Relaxed point defects in TaHfZr2C2N2 (Cmmm)

Each is one defect in a periodic cell, named by the atoms that it adds and removes. Nearby atoms may have rearranged, and its site needn't be the most stable one. Unless it was free, the lattice is the bulk crystal's, which may come from another functional.

One interstitial H atom (C4HHf2N4Ta2Zr4), relaxed in r2SCAN with the lattice free:
17
Lattice="0 0 -6.4814 0 -6.4625 0 -4.6134 3.2312 3.2407" pbc="T T T"
Ta -0.007 0 -6.458
C -0.047 -4.953 -4.867
Zr -2.296 -1.607 -4.867
C -0.047 -1.509 -4.867
Zr -2.296 1.608 -4.867
N -2.22 0 -3.338
Ta -0.007 0 -3.276
N -2.321 -3.231 -3.242
Hf -4.606 0 -3.238
C -0.003 -4.887 -1.626
Zr -2.318 -1.579 -1.626
C -0.003 -1.575 -1.626
H -3.468 0 -1.626
Zr -2.318 1.58 -1.626
N -2.321 -3.231 -0.01
Hf -4.606 0 -0.015
N -2.22 0 0.086
